Relaxed structures from a DFT study of these cases:
- bulk wurtzite Al0.67Sc0.33N; ordered alloy with zigzag chains of the rarer cation, stress-free
- bulk AlB2-type TiB2; stress-free
- a shorted capacitor of wurtzite Al0.67Sc0.33N (0001) between B-ended TiB2(0001) electrodes; 8 cation planes thick, ordered alloy with zigzag chains of the rarer cation, AlB2-type TiB2 strained to fit the film, abrupt single-domain model

They can include metastable forms, forms that only their symmetry keeps from distorting, and reference structures, such as a clean host or a free molecule. Many lattices were held, and may come from another functional. Learned potentials proposed many of the starting structures, and made any amorphous part.

An electrode's bulk crystal (TiB2), relaxed in r2SCAN+rVV10 with the lattice free:
{"group": "P6/mmm", "cell": {"a": 3.023, "c": 3.215}, "sites": [["B", "2d", "1/3", "2/3", 0.5], ["Ti", "1a", 0, 0, 0]]}

A periodic stack of film and electrode (16 Al, 32 B, 24 N, 8 Sc and 12 Ti atoms), relaxed in r2SCAN+rVV10 with its third lattice vector free:
92
Lattice="5.6364 0 0 -2.8182 4.9051 0 0.037 0.0704 32.3126" pbc="T T T"
N 2.919 1.809 1.812
N 0.101 3.076 1.823
N 2.641 4.89 1.906
Sc -0.9 4.895 2.28
Al 4.687 1.646 2.442
Al 1.872 3.23 2.447
N 4.622 1.752 4.309
N 1.805 3.119 4.311
N -0.791 4.889 4.426
Al 2.835 1.654 4.918
Al 0.015 3.218 4.915
Sc 2.776 4.889 4.874
N 2.907 1.755 6.795
N 0.089 3.117 6.793
N 2.689 4.889 6.99
Al 4.691 1.666 7.423
Al 1.872 3.206 7.422
Sc -0.866 4.888 7.39
N 4.613 1.766 9.294
N 1.795 3.111 9.293
N -0.794 4.891 9.513
Al 2.839 1.678 9.932
Al 0.021 3.2 9.933
Sc 2.745 4.891 9.881
N 2.922 1.784 11.797
N 0.104 3.098 11.797
N 2.671 4.894 12.014
Sc -0.85 4.893 12.33
Al 4.688 1.681 12.451
Al 1.869 3.202 12.452
N 4.61 1.789 14.323
N 1.791 3.098 14.324
N -0.757 4.896 14.428
Sc 2.79 4.896 14.796
Al 2.83 1.65 14.949
Al 0.012 3.237 14.95
N 2.884 1.762 16.836
N 0.064 3.132 16.838
N 2.66 4.899 16.87
Al 4.688 1.634 17.38
Al 1.868 3.259 17.381
Sc -0.935 4.901 17.594
B 0.494 0.836 19.674
B 3.313 0.827 19.668
B 1.902 1.658 19.666
B 4.724 1.656 19.679
B -0.921 3.284 19.673
B 1.901 3.283 19.679
B 0.503 4.112 19.667
B 3.322 4.107 19.682
Ti 0.491 2.476 21.289
Ti 3.308 2.465 21.285
Ti -0.91 4.925 21.324
Ti 1.912 4.922 21.283
B 0.494 0.836 22.955
B 3.315 0.836 22.955
B 1.906 1.657 22.956
B 4.724 1.656 22.954
B -0.914 3.287 22.955
B 1.904 3.288 22.953
B 0.498 4.108 22.956
B 3.314 4.108 22.954
Ti 0.493 2.472 24.602
Ti 3.313 2.475 24.606
Ti -0.915 4.924 24.608
Ti 1.909 4.922 24.608
B 0.49 0.84 26.256
B 3.319 0.84 26.256
B 1.901 1.664 26.257
B 4.725 1.657 26.283
B -0.912 3.284 26.257
B 1.903 3.288 26.288
B 0.501 4.103 26.259
B 3.308 4.105 26.268
Ti -0.9 4.935 27.788
Ti 3.323 2.441 27.947
Ti 0.493 2.467 27.978
Ti 1.889 4.945 27.951
B 3.292 0.821 29.505
B 1.869 1.544 29.477
B -1.125 3.459 29.498
B 0.377 4.121 29.496
B 0.524 0.603 29.586
B 4.644 1.689 30.002
B 1.535 3.063 30.093
B 1.986 0.068 30.479
N 4.62 1.861 31.588
N 1.779 3.124 31.557
N -0.723 4.961 32.022
Sc 2.767 4.957 32.033
Al 2.884 1.751 32.281
Al 0.038 3.254 32.298
